Relaxed structures from a DFT study of these cases:
- tetrakis(dimethylamido)hafnium adsorbed on a full inhibitor layer of methanesulfonic acid (bound by MeSO3H + OH* → CH3SO3* + H2O; 4.2 per nm²) on amorphous HfO2 with 6.7 OH per nm²
- the reaction O-H* + Hf(NMe2)4 → O-Hf(NMe2)3* + HNMe2 (Hf(NMe2)4 = tetrakis(dimethylamido)hafnium) at a full inhibitor layer of methanesulfonic acid (bound by MeSO3H + OH* → CH3SO3* + H2O; 4.2 per nm²) on amorphous HfO2 with 6.7 OH per nm²
- the reaction Hf(NMe2)4 → HfC8H24N4(H)* (in which the surface's O-H bond parts, with what it took from the surface in brackets; Hf(NMe2)4 = tetrakis(dimethylamido)hafnium) at a full inhibitor layer of methanesulfonic acid (bound by MeSO3H + OH* → CH3SO3* + H2O; 4.2 per nm²) on amorphous HfO2 with 6.7 OH per nm²
- the reaction [CH3O3S]* + Hf(NMe2)4 → NMe2* + [CH3O3S]Hf(NMe2)3* (Hf(NMe2)4 = tetrakis(dimethylamido)hafnium) at a full inhibitor layer of methanesulfonic acid (bound by MeSO3H + OH* → CH3SO3* + H2O; 4.2 per nm²) on amorphous HfO2 with 6.7 OH per nm²
- tetrakis(dimethylamido)hafnium adsorbed on a full inhibitor layer of methanesulfonic acid (bound by MeSO3H + OH* → CH3SO3* + H2O; 4.2 per nm²), less one molecule per cell, on amorphous HfO2 with 6.7 OH per nm²
- the reaction O-H* + Hf(NMe2)4 → O-Hf(NMe2)3* + HNMe2 (Hf(NMe2)4 = tetrakis(dimethylamido)hafnium) at a full inhibitor layer of methanesulfonic acid (bound by MeSO3H + OH* → CH3SO3* + H2O; 4.2 per nm²), less one molecule per cell, on amorphous HfO2 with 6.7 OH per nm²
- the reaction [CH3O3S]* + Hf(NMe2)4 → NMe2* + [CH3O3S]Hf(NMe2)3* (Hf(NMe2)4 = tetrakis(dimethylamido)hafnium) at a full inhibitor layer of methanesulfonic acid (bound by MeSO3H + OH* → CH3SO3* + H2O; 4.2 per nm²), less one molecule per cell, on amorphous HfO2 with 6.7 OH per nm²
- the reaction Hf(NMe2)4 → HfC8H24N4(H)* (in which the surface's O-H bond parts, with what it took from the surface in brackets; Hf(NMe2)4 = tetrakis(dimethylamido)hafnium) at a full inhibitor layer of methanesulfonic acid (bound by MeSO3H + OH* → CH3SO3* + H2O; 4.2 per nm²), less one molecule per cell, on amorphous HfO2 with 6.7 OH per nm²

They can include metastable forms and reference structures, such as a clean host or a free molecule. Learned potentials proposed many of the starting structures, and made any amorphous part.

A slab (C10H39Hf29N3O71S4), relaxed in r2SCAN+rVV10 with the first 49 atoms held:
156
Lattice="11.0452 0 0 -0.3012 10.8186 0 0 0 32.5" pbc="T T F"
H 3.936 6.808 6
O 4.147 7.473 6.655
H 0.503 1.544 7.021
H 2.618 3.776 7.005
O 1.034 0.885 7.479
O 1.971 3.436 7.627
H 6.892 8.544 7.691
O 1.544 9.102 7.869
O 9.528 8.735 8.066
Hf 3.057 7.979 8.209
H 4.377 10.627 8.22
O 2.018 6.307 8.3
O 4.565 9.685 8.312
O 6.901 8.257 8.61
Hf -0.088 9.996 8.559
O 10.165 4.413 8.75
Hf 2.333 1.742 8.914
O 4.261 1.958 8.916
Hf 1.026 4.792 8.981
H 6.879 6.044 8.958
O 9.872 0.572 9.287
O 6.962 5.309 9.578
O 7.571 2.533 9.751
Hf 8.725 8.243 9.782
O 1.72 0.124 9.932
Hf 5.617 9.168 10.042
O 1.548 3.061 10.13
Hf 8.717 4.309 10.109
O 3.958 7.954 10.117
Hf 5.618 2.347 10.356
O 9.403 6.454 10.389
O 10.53 9.066 10.431
O 5.564 0.263 10.567
Hf 8.797 1.012 10.78
O 7.66 9.826 10.836
O 0.983 5.385 10.872
O 5.046 4.194 10.951
O 6.887 7.56 10.973
O 9.74 2.813 11.216
Hf 6.206 5.764 11.69
O 1.466 8.172 11.661
Hf 0.733 10.249 11.7
Hf -0.152 6.857 11.828
Hf 0.517 3.438 11.92
O 7.726 4.499 11.956
O 4.279 2.079 12.061
O 6.846 1.814 12.203
Hf 3.387 7.977 12.179
O 5.192 9.052 12.168
O 9.991 0.169 12.217
O 1.012 1.487 12.324
O 4.146 6.109 12.352
O 2.81 10.181 12.546
O 10.34 5.044 12.628
Hf 5.192 0.307 12.661
Hf 4.019 3.957 12.749
O 9.364 8.1 12.788
Hf 7.347 8.72 12.791
O 2.114 3.959 13.302
O 5.766 4.288 13.55
O 6.684 6.905 13.463
Hf 7.491 3.167 13.556
O 6.67 10.476 13.61
O 0.428 9.892 13.68
Hf 10.774 1.048 13.943
O 0.374 6.905 13.945
O 8.843 1.727 14.137
O -0.061 3.115 14.162
O 2.958 8.14 14.24
O 4.354 0.341 14.532
O 8.264 4.861 14.508
Hf 10.283 5.104 14.643
Hf 2.243 10.091 14.645
Hf 10.111 8.575 14.723
H 5.814 4.808 14.948
O 7.902 8.694 14.909
O 1.623 1.152 14.999
O 6.568 2.022 15.094
O 3.921 3.167 15.22
Hf 7.955 0.27 15.261
Hf 1.796 3.17 15.272
Hf 7.487 6.574 15.294
O 9.612 10.507 15.308
Hf 1.824 6.931 15.516
O 9.502 6.804 15.639
O 0.962 5.038 15.699
O 0.94 8.762 15.825
O 6.017 5.175 15.87
O 3.489 5.985 15.947
Hf 4.955 1.563 16.052
O 9.456 3.983 16.548
O 6.065 10.807 16.646
O 3.1 10.687 16.752
O 8.765 1.648 16.934
O 0.086 2.282 16.892
Hf 4.356 4.649 17.03
H 5.787 9.941 16.959
S 9.757 2.712 17.204
O 2.547 3.435 17.223
O 6.994 7.253 17.283
O 1.562 7 17.719
O 5.125 2.725 17.762
H 0.935 0.355 17.917
H 1.863 3.704 17.857
H 0.739 9.382 17.882
S 2.811 10.402 18.217
O 5.826 5.431 18.416
C 1.069 10.288 18.385
S 6.857 6.48 18.563
O 3.449 9.178 18.626
O 3.304 5.598 18.718
S 1.89 6.06 18.811
H 7.694 0.97 18.929
C 9.611 2.994 18.928
O 0.959 4.965 18.937
O 3.502 0.772 18.962
H 7.07 10.078 19.004
H 8.578 3.289 19.118
O 8.104 5.99 19.064
H 10.289 3.798 19.195
H 5.363 8.185 19.176
H 9.855 2.069 19.448
H 0.871 10.273 19.457
C 7.397 0.171 19.613
H 1.958 2.462 19.674
C 6.166 7.646 19.677
Hf 5.123 2.173 19.784
H 6.962 8.315 19.988
N 6.141 0.49 20.244
H 2.519 7.838 20.192
C 1.828 7.004 20.29
H 8.204 0.047 20.356
H 0.802 7.347 20.409
H 5.781 7.098 20.532
C 2.133 2.503 20.748
N 6.401 3.341 20.91
H 5.087 4.987 20.864
N 3.547 2.541 21.058
H 1.616 3.394 21.133
H 2.105 6.338 21.106
H 5.115 9.487 21.079
H 1.642 1.625 21.203
H 6.792 5.388 21.203
H 7.924 1.958 21.354
C 5.995 4.652 21.371
C 5.476 10.481 21.372
H 8.399 3.658 21.534
C 7.573 2.941 21.66
H 4.969 0.133 21.939
H 6.326 10.342 22.059
C 3.721 2.681 22.49
H 5.792 4.647 22.455
H 7.359 2.899 22.743
H 4.776 2.653 22.763
H 3.294 3.624 22.868
H 3.212 1.867 23.031

A slab (C12H46Hf29N4O71S4), relaxed in r2SCAN+rVV10 with the first 49 atoms held:
166
Lattice="11.0452 0 0 -0.3012 10.8186 0 0 0 32.5" pbc="T T F"
H 3.936 6.808 6
O 4.147 7.473 6.655
H 0.503 1.544 7.021
H 2.618 3.776 7.005
O 1.034 0.885 7.479
O 1.971 3.436 7.627
H 6.892 8.544 7.691
O 1.544 9.102 7.869
O 9.528 8.735 8.066
Hf 3.057 7.979 8.209
H 4.377 10.627 8.22
O 2.018 6.307 8.3
O 4.565 9.685 8.312
O 6.901 8.257 8.61
Hf -0.088 9.996 8.559
O 10.165 4.413 8.75
Hf 2.333 1.742 8.914
O 4.261 1.958 8.916
Hf 1.026 4.792 8.981
H 6.879 6.044 8.958
O 9.872 0.572 9.287
O 6.962 5.309 9.578
O 7.571 2.533 9.751
Hf 8.725 8.243 9.782
O 1.72 0.124 9.932
Hf 5.617 9.168 10.042
O 1.548 3.061 10.13
Hf 8.717 4.309 10.109
O 3.958 7.954 10.117
Hf 5.618 2.347 10.356
O 9.403 6.454 10.389
O 10.53 9.066 10.431
O 5.564 0.263 10.567
Hf 8.797 1.012 10.78
O 7.66 9.826 10.836
O 0.983 5.385 10.872
O 5.046 4.194 10.951
O 6.887 7.56 10.973
O 9.74 2.813 11.216
Hf 6.206 5.764 11.69
O 1.466 8.172 11.661
Hf 0.733 10.249 11.7
Hf -0.152 6.857 11.828
Hf 0.517 3.438 11.92
O 7.726 4.499 11.956
O 4.279 2.079 12.061
O 6.846 1.814 12.203
Hf 3.387 7.977 12.179
O 5.192 9.052 12.168
O 9.987 0.171 12.222
O 1.013 1.483 12.32
O 4.142 6.107 12.343
O 2.812 10.18 12.549
O 10.335 5.043 12.611
Hf 5.183 0.307 12.669
Hf 4.012 3.965 12.728
O 9.361 8.095 12.796
Hf 7.344 8.717 12.791
O 2.122 3.963 13.319
O 6.659 6.909 13.461
Hf 7.472 3.159 13.572
O 5.743 4.266 13.558
O 6.672 10.479 13.604
O 0.427 9.888 13.681
Hf 10.776 1.048 13.944
O 0.377 6.898 13.943
O -0.055 3.116 14.138
O 8.843 1.734 14.162
O 2.97 8.132 14.244
O 4.36 0.348 14.542
O 8.244 4.889 14.46
Hf 10.27 5.102 14.619
Hf 2.245 10.094 14.637
Hf 10.115 8.566 14.73
O 7.89 8.687 14.914
O 1.622 1.156 14.99
H 5.781 4.8 14.966
O 6.585 2.027 15.152
Hf 7.949 0.258 15.254
O 3.923 3.132 15.307
Hf 1.792 3.174 15.285
Hf 7.472 6.562 15.286
O 9.609 10.5 15.309
Hf 1.841 6.904 15.514
O 9.491 6.795 15.635
O 0.922 5.032 15.709
O 0.952 8.749 15.828
O 6.004 5.152 15.884
O 3.464 5.892 15.946
Hf 4.964 1.546 16.123
O 9.381 3.899 16.395
O 6.053 10.723 16.617
H 5.745 9.818 16.747
O 3.059 10.745 16.736
O 0.044 2.246 16.847
O 8.732 1.605 17.022
Hf 4.354 4.565 17.065
S 9.725 2.698 17.151
O 2.482 3.462 17.243
O 7.038 7.168 17.313
O 1.573 6.979 17.715
O 4.993 2.609 17.89
H 1.827 3.74 17.899
H 0.927 9.138 17.98
O 3.661 8.863 18.135
S 3.012 10.149 18.119
H 1.108 0.09 18.158
O 5.934 5.281 18.419
C 1.305 10.007 18.513
S 6.901 6.386 18.583
O 3.376 5.642 18.697
C 9.622 3.201 18.816
S 1.971 6.109 18.837
H 10.3 4.039 18.946
H 6.256 10.288 18.861
O 3.91 0.302 19.026
H 1.897 1.811 18.977
H 7.379 1.793 18.98
H 8.604 3.548 18.982
O 1.037 5.039 19.079
O 8.156 5.953 19.123
H 8.002 10.502 19.086
H 5.278 7.952 19.186
H 9.888 2.368 19.456
C 7.015 10.675 19.532
H 1.229 9.917 19.595
C 6.164 7.543 19.667
N 7.09 1.277 19.811
H 6.913 8.306 19.838
H 0.868 2.874 19.918
C 1.693 2.164 19.985
H 2.724 7.924 20.108
Hf 4.745 2.069 20.171
C 2.011 7.121 20.272
H 1.005 7.498 20.443
H 4.891 5.069 20.477
H 4.873 9.691 20.538
H 6.963 10.151 20.484
H 1.343 1.313 20.598
N 2.855 2.805 20.566
H 5.915 7.05 20.6
H 8.966 1.239 20.821
C 7.952 1.635 20.948
H 7.988 2.712 21.08
H 2.325 6.484 21.098
H 6.48 5.238 21.261
H 1.682 4.338 21.409
C 5.47 4.812 21.362
C 4.47 9.976 21.504
N 4.658 0.586 21.644
N 5.535 3.382 21.557
H 3.483 9.485 21.601
C 2.412 3.573 21.711
H 7.523 1.187 21.842
H 3.247 4.053 22.215
H 5 5.313 22.227
H 5.107 9.53 22.288
H 1.898 2.937 22.45
H 2.891 0.439 22.808
C 3.914 0.851 22.861
C 6.078 3.139 22.877
H 7.084 3.575 22.99
H 3.83 1.916 23.06
H 6.138 2.076 23.093
H 5.449 3.611 23.649
H 4.397 0.384 23.735

A slab (C12H46Hf29N4O71S4), relaxed in r2SCAN+rVV10 with the first 49 atoms held:
166
Lattice="11.0452 0 0 -0.3012 10.8186 0 0 0 32.5" pbc="T T F"
H 3.936 6.808 6
O 4.147 7.473 6.655
H 0.503 1.544 7.021
H 2.618 3.776 7.005
O 1.034 0.885 7.479
O 1.971 3.436 7.627
H 6.892 8.544 7.691
O 1.544 9.102 7.869
O 9.528 8.735 8.066
Hf 3.057 7.979 8.209
H 4.377 10.627 8.22
O 2.018 6.307 8.3
O 4.565 9.685 8.312
O 6.901 8.257 8.61
Hf -0.088 9.996 8.559
O 10.165 4.413 8.75
Hf 2.333 1.742 8.914
O 4.261 1.958 8.916
Hf 1.026 4.792 8.981
H 6.879 6.044 8.958
O 9.872 0.572 9.287
O 6.962 5.309 9.578
O 7.571 2.533 9.751
Hf 8.725 8.243 9.782
O 1.72 0.124 9.932
Hf 5.617 9.168 10.042
O 1.548 3.061 10.13
Hf 8.717 4.309 10.109
O 3.958 7.954 10.117
Hf 5.618 2.347 10.356
O 9.403 6.454 10.389
O 10.53 9.066 10.431
O 5.564 0.263 10.567
Hf 8.797 1.012 10.78
O 7.66 9.826 10.836
O 0.983 5.385 10.872
O 5.046 4.194 10.951
O 6.887 7.56 10.973
O 9.74 2.813 11.216
Hf 6.206 5.764 11.69
O 1.466 8.172 11.661
Hf 0.733 10.249 11.7
Hf -0.152 6.857 11.828
Hf 0.517 3.438 11.92
O 7.726 4.499 11.956
O 4.279 2.079 12.061
O 6.846 1.814 12.203
Hf 3.387 7.977 12.179
O 5.192 9.052 12.168
O 9.992 0.173 12.222
O 1.019 1.483 12.349
O 4.147 6.114 12.358
O 10.331 5.03 12.621
O 2.82 10.185 12.566
Hf 5.179 0.311 12.679
Hf 4.037 3.957 12.778
O 9.364 8.104 12.776
Hf 7.346 8.718 12.792
O 2.117 3.954 13.291
Hf 7.519 3.174 13.523
O 6.73 6.886 13.455
O 5.793 4.334 13.551
O 6.648 10.466 13.627
O 0.418 9.899 13.678
O 0.392 6.876 13.909
Hf 10.766 1.042 13.959
O 8.867 1.755 14.131
O -0.033 3.106 14.178
O 2.928 8.129 14.23
O 4.328 0.34 14.608
O 8.311 4.82 14.559
Hf 10.326 5.088 14.632
Hf 2.231 10.066 14.648
Hf 10.092 8.606 14.718
H 5.822 4.92 14.925
O 7.901 8.657 14.913
O 6.567 2.069 14.986
O 1.644 1.114 15.076
O 3.917 3.222 15.203
Hf 7.902 0.314 15.276
Hf 1.833 3.149 15.262
Hf 7.57 6.564 15.277
O 9.58 10.521 15.331
Hf 1.766 6.949 15.485
O 9.573 6.799 15.612
O 0.996 5.019 15.704
O 0.843 8.744 15.803
O 6.003 5.314 15.851
O 3.459 6.019 15.878
Hf 5.086 1.499 16.087
H 5.049 7.545 16.148
O 6.432 0.116 16.644
O 9.551 4.106 16.705
O 3.057 9.779 16.771
O 8.747 1.804 16.949
O 0.105 2.294 16.881
Hf 4.28 4.687 16.96
H 5.522 9.035 17.047
C 5.13 8.017 17.127
O 2.613 3.4 17.244
S 9.812 2.778 17.251
H 6.491 3.318 17.365
O 5.57 3.054 17.483
O 7.493 7.083 17.456
H 4.151 7.993 17.589
O 1.542 7.075 17.698
H 1.144 0.416 17.771
O 3.866 0.98 17.945
H 1.939 3.636 17.899
S 3.008 10.442 18.08
S 6.192 7.114 18.155
O 5.677 5.755 18.367
H 0.895 9.575 18.44
H 6.272 10.54 18.44
H 8.859 0.021 18.539
C 1.314 10.58 18.509
O 3.198 5.597 18.693
O 0.845 4.987 18.796
S 1.793 6.074 18.758
H 7.342 1.804 18.954
C 9.771 2.92 19.009
H 8.144 9.177 19.003
O 3.687 9.68 19.137
H 8.828 3.389 19.285
H 10.603 3.541 19.317
C 8.06 10.222 19.291
H 9.831 1.918 19.429
O 6.279 7.83 19.43
N 6.636 10.604 19.404
H 1.548 0.174 19.514
C 6.834 1.224 19.722
H 5.792 1.532 19.74
H 0.655 7.436 20.244
H 3.771 1.105 20.341
C 1.64 6.971 20.254
H 2.447 7.699 20.328
H 8.546 10.355 20.257
H 7.288 1.421 20.693
H 5.47 6.025 20.75
Hf 5.334 9.316 20.91
H 1.709 6.254 21.069
C 3.818 1.078 21.427
H 3.912 5.575 21.435
C 4.8 6.21 21.583
N 4.441 7.61 21.689
H 2.792 0.98 21.816
H 4.187 2.061 21.759
N 4.671 0.011 21.91
H 7.207 7.209 21.939
H 8.718 8.117 22.079
N 6.96 9.289 22.146
C 7.674 8.062 22.431
H 8.636 10.561 22.431
H 5.285 5.856 22.508
H 7.35 0.511 22.63
H 2.763 7.04 22.848
C 7.605 10.407 22.792
C 3.586 7.771 22.856
H 3.142 8.765 22.894
C 4.758 0.109 23.359
H 7.71 7.855 23.512
H 5.179 1.077 23.669
H 3.762 0.032 23.823
H 4.137 7.602 23.796
H 5.079 10.134 23.772
H 7.679 10.25 23.88

A slab (C4H22Hf28O71S4), relaxed in r2SCAN+rVV10 with the first 49 atoms held:
129
Lattice="11.0452 0 0 -0.3012 10.8186 0 0 0 30" pbc="T T F"
H 3.936 6.808 6
O 4.147 7.473 6.655
H 0.503 1.544 7.021
H 2.618 3.776 7.005
O 1.034 0.885 7.479
O 1.971 3.436 7.627
H 6.892 8.544 7.691
O 1.544 9.102 7.87
O 9.528 8.735 8.066
Hf 3.057 7.979 8.209
H 4.377 10.627 8.22
O 2.018 6.307 8.3
O 4.565 9.685 8.312
O 6.901 8.257 8.61
Hf -0.088 9.996 8.559
O 10.165 4.413 8.75
Hf 2.333 1.742 8.914
O 4.261 1.958 8.916
Hf 1.026 4.792 8.981
H 6.879 6.044 8.958
O 9.872 0.572 9.287
O 6.962 5.309 9.578
O 7.571 2.533 9.751
Hf 8.725 8.243 9.782
O 1.72 0.124 9.932
Hf 5.617 9.168 10.042
O 1.548 3.061 10.13
Hf 8.717 4.309 10.109
O 3.958 7.954 10.117
Hf 5.618 2.347 10.356
O 9.403 6.454 10.389
O 10.53 9.066 10.431
O 5.564 0.263 10.567
Hf 8.797 1.012 10.78
O 7.66 9.826 10.836
O 0.983 5.385 10.872
O 5.046 4.194 10.951
O 6.887 7.56 10.973
O 9.74 2.813 11.216
Hf 6.206 5.764 11.69
O 1.466 8.172 11.661
Hf 0.733 10.249 11.7
Hf -0.152 6.857 11.828
Hf 0.517 3.438 11.92
O 7.726 4.499 11.956
O 4.279 2.079 12.061
O 6.846 1.814 12.203
Hf 3.387 7.977 12.179
O 5.192 9.052 12.168
O 10.009 0.174 12.214
O 1.036 1.49 12.351
O 4.158 6.121 12.361
O 10.327 5.029 12.63
O 2.833 10.186 12.567
Hf 5.18 0.309 12.669
Hf 4.029 3.945 12.797
O 9.365 8.105 12.764
Hf 7.347 8.722 12.785
O 2.085 4.017 13.262
Hf 7.491 3.198 13.537
O 6.733 6.901 13.454
O 5.79 4.36 13.585
O 6.662 10.481 13.619
O 0.434 9.9 13.679
O 0.392 6.876 13.918
Hf 10.785 1.045 13.95
O 8.863 1.76 14.109
O -0.03 3.102 14.192
O 2.896 8.104 14.21
O 4.363 0.32 14.615
O 8.293 4.842 14.569
Hf 10.315 5.095 14.639
Hf 2.257 10.056 14.641
Hf 10.101 8.6 14.701
O 3.886 3.08 14.896
O 7.918 8.689 14.909
H 5.795 4.953 15.049
O 1.655 1.121 15.077
O 6.6 2.083 15.083
Hf 7.94 0.332 15.242
Hf 1.844 3.179 15.212
Hf 7.558 6.608 15.284
O 9.595 10.53 15.299
Hf 1.771 6.962 15.51
O 9.566 6.805 15.599
O 1.001 5.024 15.709
O 0.816 8.725 15.813
O 3.472 6.027 15.947
Hf 4.926 1.682 16
O 6.019 5.367 15.951
O 6.387 0.108 16.635
O 3.11 9.574 16.647
O 9.514 4.035 16.684
H 5.767 10.022 16.8
O 8.852 1.685 16.935
O 0.182 2.351 16.967
O 5.599 8.202 16.993
O 2.842 3.447 17.131
Hf 4.37 4.969 17.203
S 9.837 2.734 17.263
H 6.455 3.371 17.263
O 5.525 3.178 17.448
H 1.12 0.266 17.475
O 7.642 7.023 17.491
O 3.812 0.868 17.704
O 1.502 7.012 17.754
H 2.234 3.402 17.879
S 2.992 10.308 17.923
S 6.32 7.448 17.995
H 0.85 9.496 18.291
C 1.278 10.497 18.269
O 5.56 6.267 18.49
O 3.131 5.562 18.854
S 1.747 6.123 18.901
C 9.679 2.877 19.013
O 3.616 9.633 19.03
O 0.765 5.096 19.11
H 7.216 9.288 19.082
H 1.498 0.187 19.229
H 8.643 3.138 19.224
H 9.914 1.904 19.441
H 10.361 3.646 19.359
C 6.607 8.444 19.408
H 5.637 8.793 19.758
H 2.508 7.969 20.125
H 7.127 7.846 20.152
C 1.769 7.189 20.301
H 0.772 7.613 20.401
H 2.017 6.586 21.172

A slab (C12H46Hf29N4O71S4), relaxed in r2SCAN+rVV10 with the first 49 atoms held:
166
Lattice="11.0452 0 0 -0.3012 10.8186 0 0 0 32.5" pbc="T T F"
H 3.936 6.808 6
O 4.147 7.473 6.655
H 0.503 1.544 7.021
H 2.618 3.776 7.005
O 1.034 0.885 7.479
O 1.971 3.436 7.627
H 6.892 8.544 7.691
O 1.544 9.102 7.869
O 9.528 8.735 8.066
Hf 3.057 7.979 8.209
H 4.377 10.627 8.22
O 2.018 6.307 8.3
O 4.565 9.685 8.312
O 6.901 8.257 8.61
Hf -0.088 9.996 8.559
O 10.165 4.413 8.75
Hf 2.333 1.742 8.914
O 4.261 1.958 8.916
Hf 1.026 4.792 8.981
H 6.879 6.044 8.958
O 9.872 0.572 9.287
O 6.962 5.309 9.578
O 7.571 2.533 9.751
Hf 8.725 8.243 9.782
O 1.72 0.124 9.932
Hf 5.617 9.168 10.042
O 1.548 3.061 10.13
Hf 8.717 4.309 10.109
O 3.958 7.954 10.117
Hf 5.618 2.347 10.356
O 9.403 6.454 10.389
O 10.53 9.066 10.431
O 5.564 0.263 10.567
Hf 8.797 1.012 10.78
O 7.66 9.826 10.836
O 0.983 5.385 10.872
O 5.046 4.194 10.951
O 6.887 7.56 10.973
O 9.74 2.813 11.216
Hf 6.206 5.764 11.69
O 1.466 8.172 11.661
Hf 0.733 10.249 11.7
Hf -0.152 6.857 11.828
Hf 0.517 3.438 11.92
O 7.726 4.499 11.956
O 4.279 2.079 12.061
O 6.846 1.814 12.203
Hf 3.387 7.977 12.179
O 5.192 9.052 12.168
O 10.014 0.183 12.211
O 1.041 1.496 12.354
O 4.168 6.124 12.363
O 10.323 5.034 12.645
O 2.825 10.162 12.562
Hf 5.203 0.311 12.658
Hf 4.028 3.939 12.788
O 9.357 8.113 12.751
Hf 7.353 8.713 12.782
O 2.084 4.026 13.245
Hf 7.502 3.219 13.532
O 6.741 6.891 13.461
O 5.785 4.364 13.601
O 6.686 10.479 13.603
O 0.426 9.902 13.672
O 0.355 6.912 13.941
Hf 10.797 1.053 13.953
O 8.88 1.779 14.09
O -0.019 3.119 14.214
O 2.912 8.055 14.247
O 4.381 0.275 14.581
O 8.286 4.843 14.624
Hf 2.25 10.047 14.623
Hf 10.336 5.136 14.654
Hf 10.099 8.589 14.698
O 3.859 3.041 14.827
O 7.919 8.678 14.909
O 6.608 2.067 15.018
O 1.674 1.113 15.066
H 5.703 4.988 15.147
Hf 7.948 0.355 15.214
Hf 1.857 3.184 15.21
Hf 7.53 6.621 15.305
O 9.591 10.539 15.294
O 9.539 6.815 15.64
Hf 1.802 7.018 15.638
O 1.08 5.074 15.661
O 0.81 8.764 15.81
Hf 4.921 1.677 15.919
O 5.908 5.471 16.01
O 6.397 0.141 16.617
O 3.091 9.599 16.622
O 9.599 4.112 16.747
O 3.351 6.314 16.655
H 5.761 10.051 16.718
O 5.638 8.284 16.831
O 8.872 1.771 16.911
O 0.221 2.371 16.933
H 6.496 3.372 16.978
O 2.871 3.604 17.125
O 5.587 3.185 17.249
S 9.891 2.775 17.265
H 1.099 0.239 17.518
Hf 4.442 4.975 17.463
O 3.749 0.954 17.574
O 7.55 7.025 17.565
H 2.149 3.829 17.745
O 1.026 7.127 17.812
S 3.011 10.376 17.874
S 6.294 7.692 17.972
C 1.316 10.517 18.311
H 0.929 9.503 18.398
H 7.34 9.635 18.647
O 5.423 6.686 18.689
O 1.063 4.864 18.764
O 3.746 9.779 18.947
C 9.774 2.855 19.024
S 1.214 6.285 18.996
C 6.697 8.916 19.155
H 1.573 0.243 19.253
H 8.755 3.149 19.272
H 9.982 1.859 19.411
H 3.529 2.55 19.409
H 10.501 3.579 19.379
H 6.605 4.437 19.409
H 5.877 2.835 19.537
H 10.017 6.521 19.532
H 5.761 9.384 19.46
N 4.483 4.441 19.653
O 2.481 6.607 19.696
C 5.822 3.861 19.911
H 7.582 6.16 20.032
H 7.203 8.44 19.99
C 3.513 3.411 20.086
H 2.505 3.817 20.12
C -0.108 6.752 20.069
H -0.049 7.819 20.274
Hf 4.35 6.435 20.944
H 6.057 3.858 20.981
H -0.033 6.174 20.988
H 1.907 8.479 21.02
H 3.765 3.05 21.087
C 7.6 6.223 21.12
H 2.704 10.048 21.122
H 8.272 7.054 21.4
H 8.084 5.304 21.495
N 3.948 8.391 21.518
H 4.935 10.257 21.525
C 2.658 9.046 21.568
N 6.284 6.405 21.679
H 5.926 8.883 22.057
C 4.923 9.306 22.082
N 3.445 5.488 22.509
H 1.807 6.804 22.56
H 2.311 9.167 22.607
H 4.926 4.034 22.842
C 2.223 5.964 23.116
C 6.414 6.555 23.124
H 4.687 9.559 23.129
H 1.458 5.17 23.155
H 3.289 3.523 23.283
C 3.98 4.379 23.263
H 7.08 7.393 23.378
H 6.843 5.652 23.584
H 5.446 6.747 23.588
H 2.385 6.302 24.152
H 4.168 4.662 24.311
